Relaxed crystal structures

K3NaNi2O4 (C2/m), relaxed in r2SCAN+U:
{"group": "C2/m", "cell": {"a": 10.765, "b": 10.741, "c": 6.871, "beta": 112.88}, "sites": [["Ni", "2a", 0, 0, 0], ["Ni", "2b", 0, 0.5, 0], ["Ni", "4e", 0.25, 0.25, 0], ["O", "4i", 0.0772, 0, 0.268], ["O", "4i", 0.5566, 0, 0.269], ["O", "8j", 0.317, 0.2337, 0.2663], ["Na", "4i", 0.3361, 0, 0.3233], ["K", "4i", 0.8257, 0, 0.312], ["K", "8j", 0.0795, 0.2512, 0.3168]]}

K2NiO2 (Pa-3), relaxed in r2SCAN+U:
{"group": "Pa-3", "cell": {"a": 7.783}, "sites": [["Ni", "4a", 0, 0, 0], ["O", "8c", 0.1251, 0.1251, 0.1251], ["K", "8c", 0.3222, 0.3222, 0.3222]]}

K9NaNi5O10 (I4), relaxed in r2SCAN+U:
{"group": "I4", "cell": {"a": 8.649, "c": 12.762}, "sites": [["Ni", "2a", 0, 0, 0], ["Ni", "8c", 0.2118, 0.4033, 0.9912], ["O", "2a", 0, 0, 0.1331], ["O", "2a", 0, 0, 0.867], ["O", "8c", 0.2019, 0.4011, 0.1241], ["O", "8c", 0.218, 0.4052, 0.8582], ["Na", "2a", 0, 0, 0.3293], ["K", "2a", 0, 0, 0.6535], ["K", "8c", 0.1978, 0.4007, 0.3363], ["K", "8c", 0.2005, 0.4019, 0.6498]]}

K15NaNi8O16 (Cm), relaxed in r2SCAN+U:
{"group": "Cm", "cell": {"a": 13.922, "b": 10.99, "c": 10.992, "beta": 113.22}, "sites": [["Ni", "2a", 0.007, 0, 0.0035], ["Ni", "2a", 0.0018, 0, 0.5014], ["Ni", "2a", 0.5008, 0, 0.0089], ["Ni", "2a", 0.4983, 0, 0.491], ["Ni", "4b", 0.0001, 0.2502, 0.75], ["Ni", "4b", -0.0025, 0.2591, 0.2493], ["O", "2a", 0.1399, 0, 0.0697], ["O", "2a", 0.8742, 0, 0.939], ["O", "2a", 0.1344, 0, 0.5681], ["O", "2a", 0.8692, 0, 0.4332], ["O", "2a", 0.6335, 0, 0.0669], ["O", "2a", 0.3682, 0, 0.9491], ["O", "2a", 0.6309, 0, 0.5659], ["O", "2a", 0.3656, 0, 0.4179], ["O", "4b", 0.1325, 0.2506, 0.816], ["O", "4b", 0.8674, 0.2513, 0.6838], ["O", "4b", 0.13, 0.2509, 0.3158], ["O", "4b", 0.8649, 0.2654, 0.1828], ["Na", "2a", 0.3371, 0, 0.1689], ["K", "2a", 0.6584, 0, 0.8292], ["K", "2a", 0.3452, 0, 0.6728], ["K", "2a", 0.6584, 0, 0.3297], ["K", "2a", 0.8455, 0, 0.1725], ["K", "2a", 0.16, 0, 0.8314], ["K", "2a", 0.8435, 0, 0.6725], ["K", "2a", 0.1569, 0, 0.3275], ["K", "4b", 0.3436, 0.2482, 0.924], ["K", "4b", 0.6565, 0.2495, 0.5781], ["K", "4b", 0.3414, 0.248, 0.419], ["K", "4b", 0.6575, 0.251, 0.0793]]}

K16Na2Ni9O18 (I4/mmm), relaxed in r2SCAN+U:
{"group": "I4/mmm", "cell": {"a": 11.588, "c": 12.756}, "sites": [["Ni", "2a", 0, 0, 0], ["Ni", "8i", 0.334, 0, 0], ["Ni", "8h", 0.3467, 0.3467, 0], ["O", "4e", 0, 0, 0.1335], ["O", "16n", 0, 0.3335, 0.1328], ["O", "16m", 0.3446, 0.3446, 0.1334], ["Na", "4e", 0, 0, 0.3357], ["K", "16n", 0, 0.3307, 0.343], ["K", "16m", 0.332, 0.332, 0.3433]]}

K15NaNi8O16 (P4/mmm), relaxed in r2SCAN+U:
{"group": "P4/mmm", "cell": {"a": 10.993, "c": 12.796}, "sites": [["Ni", "1a", 0, 0, 0], ["Ni", "1c", 0.5, 0.5, 0], ["Ni", "2f", 0, 0.5, 0], ["Ni", "4j", 0.2501, 0.2501, 0], ["Ni", "4m", 0.2309, 0, 0.5], ["Ni", "4o", 0.2496, 0.5, 0.5], ["O", "2g", 0, 0, 0.1331], ["O", "2h", 0.5, 0.5, 0.1325], ["O", "4i", 0, 0.5, 0.1328], ["O", "8r", 0.2502, 0.2502, 0.1325], ["O", "8s", 0.2331, 0, 0.3671], ["O", "8t", 0.2482, 0.5, 0.3676], ["Na", "2g", 0, 0, 0.338], ["K", "2h", 0.5, 0.5, 0.3425], ["K", "4i", 0, 0.5, 0.3448], ["K", "8r", 0.2475, 0.2475, 0.3428], ["K", "8s", 0.2479, 0, 0.1579], ["K", "8t", 0.2498, 0.5, 0.1567]]}

K3Na3Ni4O8 (P1), relaxed in r2SCAN+U:
{"group": "P1", "cell": {"a": 5.334, "b": 5.423, "c": 10.357, "alpha": 87.64, "beta": 87.65, "gamma": 64.9}, "sites": [["K", "1a", 0, 0, 0], ["K", "1a", 0.0236, 0.0214, 0.6433], ["K", "1a", 0.3151, 0.305, 0.1471], ["Na", "1a", 0.0246, 0.0152, 0.3278], ["Na", "1a", 0.3159, 0.3122, 0.8166], ["Na", "1a", 0.3225, 0.3057, 0.5094], ["Ni", "1a", 0.6104, 0.5907, 0.317], ["Ni", "1a", 0.6558, 0.6503, 0.0651], ["Ni", "1a", 0.6908, 0.6823, 0.5623], ["Ni", "1a", 0.7343, 0.7402, 0.8124], ["O", "1a", 0.3804, 0.7875, 0.1837], ["O", "1a", 0.421, 0.8312, 0.4483], ["O", "1a", 0.5137, 0.9428, 0.9472], ["O", "1a", 0.538, 0.9699, 0.6767], ["O", "1a", 0.7975, 0.3596, 0.1846], ["O", "1a", 0.847, 0.396, 0.449], ["O", "1a", 0.9332, 0.5149, 0.9477], ["O", "1a", 0.9642, 0.5376, 0.6764]]}

K3Na3Ni4O8 (P1), relaxed in r2SCAN:
{"group": "P1", "cell": {"a": 5.315, "b": 5.385, "c": 10.347, "alpha": 87.49, "beta": 87.44, "gamma": 65.04}, "sites": [["K", "1a", 0, 0, 0], ["K", "1a", 0.0381, 0.0269, 0.6391], ["K", "1a", 0.3169, 0.3085, 0.1445], ["Na", "1a", 0.0257, 0.0156, 0.3275], ["Na", "1a", 0.3281, 0.32, 0.8142], ["Na", "1a", 0.3359, 0.3172, 0.5069], ["Ni", "1a", 0.619, 0.6032, 0.3126], ["Ni", "1a", 0.6537, 0.6531, 0.0609], ["Ni", "1a", 0.7081, 0.6898, 0.5572], ["Ni", "1a", 0.7405, 0.7378, 0.8074], ["O", "1a", 0.378, 0.7917, 0.1829], ["O", "1a", 0.4422, 0.8426, 0.4392], ["O", "1a", 0.5132, 0.9407, 0.9408], ["O", "1a", 0.5533, 0.9702, 0.675], ["O", "1a", 0.7983, 0.3691, 0.1839], ["O", "1a", 0.8628, 0.4078, 0.4419], ["O", "1a", 0.9269, 0.5136, 0.9389], ["O", "1a", 0.9809, 0.5415, 0.674]]}
